Relaxed structures from a DFT study of a vacancy of O at the 180° domain wall on (010) in polar orthorhombic (Pca21) HfO2

They can include metastable forms and reference structures, such as a clean host or a free molecule. Learned potentials proposed many of the starting structures, and made any amorphous part.

The defect with the wall at one place (Hf56O111), relaxed in r2SCAN+rVV10:
167
Lattice="5.0433 5.2312 0 -5.0433 5.2312 0 -0.0003 0.0004 35.0607" pbc="T T T"
O 1.182 1.248 0.224
O 1.182 6.479 0.224
O -1.339 6.598 0.224
O 3.704 6.598 0.224
Hf -0.04 2.795 1.151
Hf -2.562 5.051 1.151
Hf 2.482 5.051 1.151
Hf -0.04 8.026 1.151
O 1.831 3.282 2.111
O -0.69 4.564 2.111
O 4.353 4.564 2.111
O 1.831 8.514 2.111
O -0.679 1.946 2.881
O -3.2 5.9 2.881
O 1.843 5.9 2.881
O -0.679 7.178 2.881
Hf -0.017 0.174 3.839
Hf -0.017 5.406 3.839
Hf -2.539 7.673 3.839
Hf 2.505 7.673 3.839
O -1.279 3.849 4.796
O -3.801 3.998 4.796
O 1.242 3.998 4.796
O -1.28 9.08 4.796
O 1.242 1.385 5.212
O -1.28 6.462 5.212
O 3.763 6.462 5.213
O 1.242 6.616 5.212
Hf -0.02 2.788 6.168
Hf -2.542 5.06 6.169
Hf 2.502 5.06 6.168
Hf -0.02 8.019 6.168
O 1.817 3.302 7.149
O -0.704 4.546 7.149
O 4.34 4.546 7.148
O 1.818 8.533 7.148
O -0.701 1.931 7.878
O -3.223 5.917 7.877
O 1.821 5.917 7.877
O -0.701 7.162 7.877
Hf -0.016 0.171 8.855
Hf -0.015 5.403 8.854
Hf -2.537 7.677 8.855
Hf 2.506 7.677 8.855
O -1.275 3.843 9.82
O -3.797 4.006 9.818
O 1.246 4.007 9.819
O -1.275 9.074 9.818
O 1.247 1.391 10.226
O -1.275 6.457 10.225
O 3.769 6.459 10.227
O 1.247 6.622 10.226
Hf -0.014 2.788 11.189
Hf -2.537 5.061 11.188
Hf 2.506 5.063 11.19
Hf -0.015 8.018 11.188
O 1.822 3.303 12.168
O -0.704 4.544 12.174
O 4.343 4.546 12.166
O 1.818 8.536 12.169
O -0.696 1.931 12.897
O -3.223 5.92 12.894
O 1.82 5.919 12.897
O -0.703 7.159 12.893
Hf -0.012 0.167 13.871
Hf -0.014 5.401 13.878
Hf -2.534 7.675 13.872
Hf 2.513 7.685 13.875
O -1.275 3.841 14.848
O -3.79 4.013 14.841
O 1.248 4.004 14.838
O -1.273 9.073 14.826
O -1.269 6.463 15.247
O 3.772 6.454 15.242
O 1.254 6.633 15.245
O 1.259 1.378 15.258
Hf -0.006 2.769 16.218
Hf -2.539 5.08 16.227
Hf 2.505 5.066 16.2
Hf -0.013 8.029 16.197
O 1.833 3.275 17.176
O -3.236 3.358 17.208
O -0.697 4.546 17.174
O 4.341 4.558 17.166
O -0.72 1.93 17.916
O 1.803 5.926 17.896
O -0.7 7.18 17.909
Hf -0.032 0.175 18.878
Hf -0.054 5.408 18.886
Hf -2.534 7.673 18.875
Hf 2.484 7.671 18.897
O -1.29 3.84 19.843
O -3.812 4.005 19.837
O 1.226 4.008 19.833
O -1.289 9.076 19.841
O 1.235 1.382 20.186
O -1.286 6.475 20.275
O 3.754 6.469 20.267
O 1.229 6.615 20.256
Hf -0.019 2.788 21.202
Hf -2.544 5.053 21.198
Hf 2.491 5.056 21.204
Hf -0.028 8.026 21.216
O 1.838 3.276 22.158
O -0.686 4.557 22.165
O 4.351 4.561 22.17
O 1.835 8.518 22.167
O -0.694 1.951 22.938
O -3.227 5.905 22.916
O 1.825 5.895 22.937
O -0.694 7.18 22.943
Hf -0.047 0.18 23.893
Hf -0.045 5.409 23.894
Hf -2.567 7.665 23.893
Hf 2.478 7.666 23.893
O 1.179 3.862 24.821
O -1.344 3.981 24.823
O 3.699 3.981 24.823
O 1.179 9.096 24.821
O 1.209 1.365 25.271
O -1.316 6.477 25.275
O 3.729 6.478 25.276
O 1.207 6.597 25.276
Hf -0.091 2.794 26.201
Hf -2.613 5.049 26.203
Hf 2.43 5.05 26.202
Hf -0.091 8.026 26.201
O -1.963 3.28 27.16
O 3.079 3.28 27.16
O 0.557 4.564 27.159
O 0.557 9.795 27.16
O 0.55 1.946 27.932
O -1.973 5.897 27.934
O 3.07 5.898 27.934
O 0.549 7.178 27.933
Hf -0.109 0.174 28.89
Hf -0.109 5.406 28.89
Hf -2.63 7.67 28.89
Hf 2.413 7.67 28.89
O 1.155 3.853 29.84
O -1.367 3.992 29.84
O 3.677 3.992 29.84
O 1.155 9.084 29.84
O 1.154 1.237 30.267
O 1.155 6.468 30.267
O -1.367 6.608 30.267
O 3.676 6.608 30.267
Hf -0.108 2.79 31.215
Hf -2.63 5.055 31.215
Hf 2.414 5.055 31.215
Hf -0.108 8.021 31.215
O -1.971 3.283 32.173
O 3.072 3.283 32.173
O 0.551 4.562 32.173
O 0.551 9.793 32.173
O 0.56 1.95 32.947
O -1.962 5.896 32.947
O 3.081 5.896 32.947
O 0.56 7.181 32.947
Hf -0.088 0.18 33.904
Hf -0.088 5.411 33.904
Hf -2.61 7.666 33.904
Hf 2.433 7.666 33.904
O -1.311 3.864 34.832
O -3.832 3.983 34.832
O 1.211 3.983 34.832
O -1.311 9.095 34.832
